Relaxed surfaces of HoAl3C3 (P63/mmc)

Miller indices refer to the conventional cell with roughly a = 3.4 Å, c = 17.2 Å. A slab's termination, or an adsorbate's site, needn't be the most stable one. Unless it was free, the lattice is the bulk crystal's, which may come from another functional.

A (10-12) slab (24 Al, 24 C and 8 Ho atoms), relaxed in r2SCAN:
56
Lattice="3.4113 0 0 0 18.2011 0 0 0 26.4136" pbc="T T F"
C 1.706 1.331 8.075
Al 0 10.947 8.086
Al 1.706 3.249 8.559
C 1.706 10.086 8.621
C 0 12.791 8.625
Al 0 1.489 8.921
Ho 0 8.109 8.947
Ho 1.706 17.442 9.048
C 0 3.517 9.44
Al 1.706 12.299 9.435
C 1.706 6.521 9.467
Al 0 14.469 9.469
Al 0 5.419 9.917
C 1.706 15.153 10.347
C 0 0.094 10.472
Al 1.706 9.933 10.734
C 0 8.956 11.338
Al 0 3.168 11.41
C 1.706 11.842 11.382
Al 1.706 0.651 11.617
Ho 1.706 7.096 11.755
Ho 0 16.321 11.83
Al 1.706 13.737 11.979
C 1.706 2.526 12.238
C 0 5.26 12.206
Al 0 11.561 12.315
Al 1.706 4.397 13.02
C 0 14.095 13.127
C 1.706 17.512 13.286
Al 0 9.009 13.394
Al 1.706 1.845 14.098
C 1.706 8.145 14.208
C 0 10.88 14.175
Al 0 17.87 14.434
Ho 1.706 15.286 14.584
Ho 0 6.31 14.659
Al 0 12.755 14.797
C 0 1.564 15.031
Al 1.706 10.238 15.003
C 1.706 4.45 15.075
Al 0 3.473 15.68
C 1.706 13.312 15.942
C 0 16.454 16.067
Al 1.706 7.987 16.496
C 0 6.885 16.946
Al 1.706 17.138 16.944
Al 0 1.107 16.978
C 1.706 9.888 16.974
Ho 0 14.165 17.366
Ho 1.706 5.297 17.467
Al 1.706 11.917 17.493
C 1.706 0.615 17.789
C 0 3.32 17.793
Al 0 10.157 17.855
Al 1.706 2.459 18.328
C 0 12.075 18.338

A (0001) slab (6 Al, 6 C and 2 Ho atoms), relaxed in r2SCAN with the first 6 atoms held:
14
Lattice="3.4113 0 0 -1.7056 2.9543 0 0 0 30.5526" pbc="T T F"
Al 1.706 0.985 12.272
C 1.706 0.985 14.275
Al 0 1.97 14.275
Al 1.706 0.985 16.278
C 0 1.97 16.985
Ho 0 0 18.579
Al 0 1.97 7.737
C 1.706 0.985 8.178
Ho 0 0 10.009
C 0 1.97 11.533
C 1.706 0.985 20.074
Al 0 1.97 20.91
C 0 1.97 22.903
Al 1.706 0.985 23.061

A (0001) slab (12 Al, 12 C and 4 Ho atoms), relaxed in r2SCAN:
28
Lattice="3.4113 0 0 0 5.9085 0 0 0 32.5554" pbc="T T F"
Ho 0 0.187 7.966
C 1.706 5.032 9.089
C 0 1.896 9.5
Al 0 3.874 9.822
Al 1.706 1.051 10.044
Al 0 1.985 11.796
C 0 3.963 11.908
C 1.706 0.998 12.019
Al 1.706 4.94 12.113
Al 1.706 1.04 13.979
Al 0 3.892 13.95
C 1.706 4.914 14.606
C 0 1.984 14.766
Ho 0 5.907 16.244
Ho 1.706 2.955 16.311
C 1.706 0.97 17.79
C 0 3.949 17.949
Al 0 1.914 18.576
Al 1.706 4.971 18.605
Al 0 3.923 20.443
C 0 1.956 20.536
C 1.706 4.9 20.647
Al 1.706 0.969 20.76
Al 0 1.904 22.512
Al 1.706 4.989 22.734
C 1.706 1.059 23.056
C 0 3.831 23.466
Ho 1.706 2.767 24.59

A (11-22) slab (42 Al, 42 C and 14 Ho atoms), relaxed in r2SCAN:
98
Lattice="5.9085 0 0 0 17.5501 0 0 0 27.0518" pbc="T T F"
Ho 0.206 0.12 7.723
C 1.944 1.393 8.075
C 0.847 10.611 8.246
Al 3.614 2.331 8.299
Al 4.868 11.079 8.353
C 3.85 4.204 8.522
C 4.925 13.039 8.515
Al 0.911 12.54 8.561
Al 1.943 4.636 8.717
Al 3.889 6.033 9.125
C 1.989 6.624 9.144
Al 5.165 14.824 9.08
C 0.931 15.896 9.068
Ho 0.189 8.574 9.165
Ho 2.936 17.219 9.394
C 4.917 1.298 9.582
C 3.962 10.019 9.715
Al 1.044 1.951 9.803
Al 2.069 10.685 9.819
Al 4.899 3.681 10.131
C 0.925 3.883 10.205
C 2 12.708 10.189
Al 3.945 12.756 10.218
Al 1.951 14.669 10.472
Al 0.895 5.87 10.645
C 4.942 6.619 10.71
C 3.937 15.32 10.685
Ho 3.013 8.139 10.864
Ho 5.886 16.919 11.059
C 1.965 0.818 11.31
C 1.03 9.575 11.283
Al 5.006 10.396 11.434
Al 3.854 1.593 11.523
C 3.92 3.549 11.852
Al 1.953 3.786 11.91
C 4.96 12.354 11.872
Al 1.018 12.574 11.902
Al 3.962 5.523 12.224
Al 4.911 14.306 12.277
C 1.957 6.093 12.409
C 0.993 14.923 12.374
Ho 0.01 7.823 12.642
Ho 2.935 16.527 12.75
C 4.913 0.583 13
C 3.963 9.334 12.971
Al 2.007 10.051 13.036
Al 0.975 1.278 13.077
C 0.971 3.227 13.526
Al 4.914 3.227 13.526
C 1.996 12.002 13.526
Al 3.968 12.002 13.526
Al 0.975 5.176 13.975
Al 2.007 13.954 14.015
C 4.913 5.871 14.052
C 3.963 14.67 14.081
Ho 2.935 7.477 14.301
Ho 0.01 16.181 14.41
C 1.957 0.362 14.642
C 0.993 9.081 14.678
Al 3.962 0.931 14.828
Al 4.911 9.698 14.775
Al 1.953 2.669 15.142
Al 1.018 11.43 15.15
C 3.92 2.905 15.2
C 4.96 11.65 15.18
Al 3.854 4.861 15.529
Al 5.006 13.609 15.618
C 1.965 5.637 15.742
C 1.03 14.43 15.769
Ho 5.886 7.086 15.993
Ho 3.013 15.866 16.188
C 4.942 17.385 16.342
Al 0.895 0.584 16.407
C 3.937 8.685 16.367
Al 1.951 9.335 16.58
C 0.925 2.572 16.846
Al 3.945 11.248 16.834
Al 4.899 2.773 16.921
C 2 11.296 16.862
Al 1.044 4.504 17.249
Al 2.069 13.32 17.233
C 3.962 13.985 17.337
C 4.917 5.156 17.47
Ho 2.936 6.785 17.658
Al 3.889 0.421 17.927
Ho 0.189 15.43 17.887
C 1.989 17.381 17.908
C 0.931 8.108 17.984
Al 5.165 9.18 17.971
Al 1.943 1.818 18.334
C 3.85 2.25 18.53
C 4.925 10.965 18.537
Al 0.911 11.465 18.491
Al 4.868 12.925 18.699
Al 3.614 4.123 18.753
C 0.847 13.393 18.806
C 1.944 5.061 18.977
Ho 0.206 6.334 19.328

A (21-32) slab (60 Al, 60 C and 20 Ho atoms), relaxed in r2SCAN with the first 52 atoms held:
140
Lattice="9.0254 0 0 -2.5787 17.3596 0 0 0 26.3723" pbc="T T F"
Al 1.289 3.789 11.341
C 4.513 12.469 11.341
C 6.447 9.734 11.361
Al 3.223 1.755 11.452
Ho -0.645 8.105 11.525
Ho 2.579 16.785 11.525
Al 4.513 14.455 11.598
C 3.223 3.741 11.71
C 1.289 6.477 11.689
Al 6.447 12.421 11.71
Al 3.223 5.728 11.967
C 7.091 0.958 12.099
C 6.447 15.108 12.058
Al 1.289 10.339 12.19
Al 7.091 3.646 12.448
C 1.289 12.325 12.448
C 3.223 9.59 12.468
Al 0 1.612 12.559
Ho 5.157 7.962 12.632
Ho -0.645 16.641 12.632
Al 1.289 14.312 12.706
C 0 3.598 12.817
C 7.091 6.333 12.797
Al 3.223 12.278 12.817
Al 0 5.584 13.075
C 3.868 0.815 13.207
C 3.223 14.965 13.166
Al 7.091 10.196 13.298
Al 3.868 3.502 13.555
C 0 9.447 13.576
C 7.091 12.182 13.555
Al 5.802 1.468 13.667
Ho 1.934 7.818 13.74
Ho 5.157 16.498 13.74
Al -1.934 14.168 13.813
C 5.802 3.454 13.924
C 3.868 6.189 13.904
Al 0 12.134 13.924
Al 5.802 5.44 14.182
C 0.645 0.671 14.314
C 0 14.821 14.273
Al 3.868 10.052 14.405
Al 0.645 3.358 14.663
C 5.802 9.303 14.683
C 3.868 12.038 14.663
Al 2.579 1.324 14.774
Ho 7.736 7.674 14.847
Ho 1.934 16.354 14.847
Al 3.868 14.024 14.92
C 2.579 3.31 15.032
C 0.645 6.046 15.011
Al 5.802 11.99 15.032
C 2.041 1.784 7.939
Al 5.463 10.977 7.962
C 5.269 12.903 8.021
Al 1.945 3.804 8.099
Ho -0.121 8.38 8.126
C 7.1 9.973 8.105
Ho 6.037 0.164 8.257
Al 3.816 2.296 8.432
C 3.85 4.206 8.391
C 1.797 6.972 8.458
Al 5.19 14.751 8.491
Al -1.917 13.256 8.56
Al 3.464 6.042 8.673
C -1.965 15.316 8.88
C 7.647 1.569 8.987
Al 2.04 10.819 9.031
Ho -0.147 17.095 9.12
Al 0.592 1.952 9.226
Al 7.71 3.602 9.241
C 3.936 10.233 9.171
C 1.992 12.738 9.181
Ho 5.821 8.402 9.258
Al 3.935 12.427 9.419
C 0.558 3.993 9.476
C 7.748 6.929 9.538
Al 2.045 14.566 9.634
Al 0.558 6.002 9.707
C 3.815 15.591 9.703
C 4.577 1.098 9.836
Al -1.307 10.616 9.88
Al 4.517 4.284 10.247
C 0.655 9.946 10.196
Ho 2.567 8.232 10.282
C -1.246 12.604 10.266
Ho 5.854 16.917 10.388
Al 6.341 1.911 10.492
C 4.504 6.501 10.492
C 6.402 3.904 10.618
Al 0.653 12.388 10.578
Al -1.204 14.58 10.601
Al 6.539 5.906 10.795
C 0.684 15.311 10.942
C 1.294 1.026 10.97
Al 4.539 10.471 11.139
Al 2.553 5.308 15.233
C 6.407 0.469 15.43
C 5.798 14.754 15.403
Al 0.553 9.873 15.577
Al 8.296 1.199 15.772
Al 6.439 3.392 15.794
C 0.69 11.875 15.754
C 2.587 9.278 15.88
Al 0.75 13.869 15.88
Ho -1.341 16.222 15.985
C 8.337 3.175 16.106
Ho 4.524 7.547 16.09
Al 2.574 11.496 16.125
C 6.436 5.833 16.176
Al -0.627 5.164 16.492
C 2.515 14.681 16.537
C 3.277 0.189 16.669
Al 5.047 1.214 16.739
Al 6.533 9.778 16.666
C -0.656 8.851 16.835
C 6.534 11.786 16.897
Al 3.156 3.353 16.953
Ho 1.271 7.378 17.114
Al -0.619 12.178 17.132
Al 6.499 13.828 17.146
C 5.1 3.041 17.192
C 3.155 5.546 17.201
Al 5.052 4.961 17.342
Ho 4.66 16.044 17.253
C -0.555 14.211 17.385
C 0.031 0.463 17.492
Al 3.627 9.737 17.699
Al -0.017 2.523 17.813
Al 1.901 1.029 17.881
C 5.295 8.807 17.914
Al 3.276 13.483 17.94
C 3.242 11.573 17.981
Ho 1.054 15.615 18.115
Ho 7.213 7.399 18.246
C -0.008 5.807 18.267
Al 5.147 11.975 18.273
C 1.823 2.877 18.351
Al 1.628 4.802 18.41
C 5.051 13.995 18.433

A (10-10) slab (24 Al, 24 C and 8 Ho atoms), relaxed in r2SCAN:
56
Lattice="3.4113 0 0 0 17.2154 0 0 0 27.1571" pbc="T T F"
Ho 0 8.565 7.77
C 1.706 7.311 8.625
Al 1.706 3.83 8.808
C 1.706 12.891 8.769
Al 1.706 14.807 8.835
C 1.706 1.893 8.949
Al 1.706 11.033 8.994
C 0 4.407 9.535
Al 0 6.343 9.502
C 0 10.096 9.6
Al 0 2.258 9.731
Al 0 13.116 9.71
C 0 15.418 9.661
Ho 1.706 0.026 10.403
Ho 1.706 8.535 10.728
Al 0 4.561 11.536
C 0 1.494 11.623
C 0 6.922 11.59
Al 0 10.905 11.614
C 0 12.884 11.692
Al 0 14.888 11.708
Al 1.706 2.303 12.455
C 1.706 4.301 12.514
C 1.706 10.27 12.588
C 1.706 15.668 12.6
Al 1.706 6.301 12.663
Al 1.706 12.711 12.668
Ho 0 0.033 13.465
Ho 0 8.64 13.692
Al 1.706 4.104 14.49
Al 1.706 14.909 14.494
C 1.706 1.663 14.569
C 1.706 7.06 14.557
C 1.706 12.909 14.643
Al 1.706 10.911 14.702
Al 0 6.28 15.449
Al 0 2.297 15.543
C 0 4.276 15.465
C 0 10.102 15.534
Al 0 13.169 15.621
C 0 15.53 15.567
Ho 1.706 17.143 16.43
Ho 1.706 8.634 16.754
Al 0 4.509 17.448
Al 0 10.865 17.426
C 0 6.81 17.496
C 0 1.489 17.557
C 0 13.015 17.622
Al 0 14.95 17.656
Al 1.706 2.425 18.164
C 1.706 10.501 18.208
Al 1.706 6.199 18.322
Al 1.706 12.438 18.349
C 1.706 4.283 18.388
C 1.706 15.918 18.532
Ho 0 17.173 19.387
